Tetragonal Tl2IrBr5 from first principles

This crystal was built from Cs2RhCl5 (P4/mmm; itself a constructed crystal) by replacing Cl by Br, then replacing Rh by Ir, then replacing Cs by Tl.

The geometry is from r2SCAN (VASP, 450 eV cutoff) under symmetry constraints. Values from PBEsol (VASP) and the machine-learned potential MACE-MPA-0 follow a separate relaxation.

Computing times, on virtual CPUs of a shared Intel Xeon server
Method | k-points | One run
r2SCAN (VASP) | 5×5×8 | not given
r2SCAN (GPAW) | 5×5×8 | 2.7 min on 8 CPUs
PBEsol (VASP) | 5×5×8 | not given
revTPSS (VASP) | 5×5×8 | not given
HSE12s (VASP) | 3×3×4 | not given
MACE-MPA-0 | n/a | under 1 s on 1 CPU
One run is the wall time to compute the 8-atom cell from scratch, at fixed geometry with those k-points, plus any analysis of its bands, orbitals and charges, which differs between methods.

A machine-learned potential finds that this structure, once disturbed, distorts and gains at least 43 meV per atom. The formation energy's elemental references include the Br2 molecule. The density of states is a broadened average over interpolated bands, and can be 20% or more from the value at the Fermi level itself. A review of the runs doubts the density of states from r2SCAN (VASP), as a missing or small moment may come from starting with too little spin, or none.

data_Tl2IrBr5
_symmetry_space_group_name_H-M 'P4/mmm'
_symmetry_Int_Tables_number 123
_cell_length_a 7.252
_cell_length_b 7.252
_cell_length_c 5.036
_cell_angle_alpha 90
_cell_angle_beta 90
_cell_angle_gamma 90
loop_
_atom_site_label
_atom_site_fract_x
_atom_site_fract_y
_atom_site_fract_z
Br1 0 0 0.5
Br2 0.2432 0.2432 0
Ir1 0 0 0
Tl1 0 0.5 0.5

Property | Method and value
Formation energy (eV/atom) | r2SCAN gives −0.726, PBEsol gives −0.591, MACE-MPA-0 gives −0.679
Volume per atom (Å³) | r2SCAN gives 33.10, PBEsol gives 31.36, MACE-MPA-0 gives 35.33
Bulk modulus (GPa) | MACE-MPA-0 gives 12
Density of states at E_F (states/eV per atom) | r2SCAN gives 0.60, PBEsol gives 0.64

It has no band gap in r2SCAN, and the states at the Fermi level are mainly Ir d and Br p. With 7×7×10 k-points in place of 5×5×8, r2SCAN gives a density of states at E_F of 0.65 states/eV per atom. r2SCAN-L in the program VASP has no result, as it failed a test of convergence. The hybrid HSE06 in the program VASP has no result, as it failed a test of convergence.

At 0 K, MACE-MPA-0 finds it unstable, with imaginary vibration at the zone centre (down to 53i cm⁻¹).